Relaxed structures: Pb(001) on LiCl(110) (rock salt structure)

The metal film is strained to fit the substrate, and the learned potential PET-MAD placed it. DFT then relaxed the substrate's upper half and the film's two nearest planes, with the rest of the film rigid.

The interface (20 Cl, 20 Li and 24 Pb atoms), relaxed in r2SCAN+rVV10:
64
Lattice="0 5.0798 0 -14.368 0 0 0 0 29.3183" pbc="T T F"
Cl -10.784 2.537 5.5
Cl -7.192 2.537 5.5
Cl -3.6 2.537 5.5
Cl -0.008 2.537 5.5
Li -10.781 5.066 5.786
Li -7.189 5.066 5.786
Li -3.597 5.066 5.786
Li -0.005 5.066 5.786
Li -12.589 2.533 7.188
Li -8.997 2.533 7.188
Li -5.405 2.533 7.188
Li -1.813 2.533 7.188
Cl -12.578 5.078 7.337
Cl -8.986 5.078 7.337
Cl -5.394 5.078 7.337
Cl -1.802 5.078 7.337
Li -10.776 0 9.146
Li -7.184 0 9.146
Li -3.592 0 9.146
Li 0 0 9.146
Cl -10.776 2.54 9.146
Cl -7.184 2.54 9.146
Cl -3.592 2.54 9.146
Cl 0 2.54 9.146
Cl -12.568 5.079 10.962
Cl -8.978 5.079 10.983
Cl -5.388 5.079 10.976
Cl -1.796 5.079 10.954
Li -12.563 2.539 11.078
Li -8.977 2.539 11.115
Li -5.399 2.539 11.101
Li -1.8 2.539 11.065
Li -0.001 5.078 12.542
Li -3.579 0 12.558
Li -10.784 5.079 12.57
Li -7.179 5.079 12.582
Cl -3.58 2.539 12.747
Cl -0.005 2.539 12.721
Cl -10.788 2.538 12.769
Cl -7.181 2.538 12.787
Pb -9.277 2.516 16.145
Pb -14.076 2.517 16.18
Pb -4.517 2.517 16.162
Pb -11.695 5.06 16.193
Pb -6.895 5.061 16.201
Pb -2.108 5.06 16.2
Pb -11.668 2.519 18.49
Pb -6.904 2.519 18.498
Pb -2.115 2.518 18.493
Pb -14.077 5.057 18.539
Pb -9.29 5.058 18.534
Pb -4.512 5.057 18.54
Pb -14.081 2.519 21.22
Pb -9.291 2.519 21.22
Pb -4.502 2.519 21.22
Pb -11.686 5.059 21.22
Pb -6.897 5.059 21.22
Pb -2.107 5.059 21.22
Pb -11.686 2.519 23.697
Pb -6.897 2.519 23.697
Pb -2.107 2.519 23.697
Pb -14.081 5.059 23.697
Pb -9.291 5.059 23.697
Pb -4.502 5.059 23.697

The substrate's slab alone (20 Cl and 20 Li atoms), relaxed in r2SCAN+rVV10:
40
Lattice="0 5.0798 0 -14.368 0 0 0 0 29.3183" pbc="T T F"
Cl -10.784 2.537 5.5
Cl -7.192 2.537 5.5
Cl -3.6 2.537 5.5
Cl -0.008 2.537 5.5
Li -10.781 5.066 5.786
Li -7.189 5.066 5.786
Li -3.597 5.066 5.786
Li -0.005 5.066 5.786
Li -12.589 2.533 7.188
Li -8.997 2.533 7.188
Li -5.405 2.533 7.188
Li -1.813 2.533 7.188
Cl -12.578 5.078 7.337
Cl -8.986 5.078 7.337
Cl -5.394 5.078 7.337
Cl -1.802 5.078 7.337
Li -10.776 0 9.146
Li -7.184 0 9.146
Li -3.592 0 9.146
Li 0 0 9.146
Cl -10.776 2.54 9.146
Cl -7.184 2.54 9.146
Cl -3.592 2.54 9.146
Cl 0 2.54 9.146
Cl -12.575 0.001 10.953
Cl -8.983 0.001 10.953
Cl -5.391 0.001 10.953
Cl -1.799 0.001 10.953
Li -12.591 2.536 11.1
Li -8.999 2.536 11.1
Li -5.407 2.536 11.1
Li -1.815 2.536 11.1
Li -10.783 5.041 12.503
Li -7.191 5.041 12.503
Li -3.599 5.041 12.503
Li -0.007 5.041 12.503
Cl -10.792 2.545 12.787
Cl -7.2 2.545 12.787
Cl -3.608 2.545 12.787
Cl -0.016 2.545 12.787

The strained film alone (24 Pb atoms), relaxed in r2SCAN+rVV10:
24
Lattice="0 5.0798 0 -14.368 0 0 0 0 29.3183" pbc="T T F"
Pb -14.093 2.524 15.001
Pb -9.304 2.524 15.001
Pb -4.515 2.524 15.001
Pb -11.699 5.064 15.001
Pb -6.909 5.064 15.001
Pb -2.12 5.064 15.001
Pb -11.698 2.524 17.326
Pb -6.909 2.524 17.326
Pb -2.12 2.524 17.326
Pb -14.093 5.064 17.326
Pb -9.304 5.064 17.326
Pb -4.514 5.064 17.326
Pb -14.093 2.526 20.022
Pb -9.303 2.526 20.022
Pb -4.514 2.526 20.022
Pb -11.698 5.066 20.022
Pb -6.909 5.066 20.022
Pb -2.119 5.066 20.022
Pb -11.698 2.526 22.499
Pb -6.909 2.526 22.499
Pb -2.119 2.526 22.499
Pb -14.093 5.066 22.499
Pb -9.303 5.066 22.499
Pb -4.514 5.066 22.499
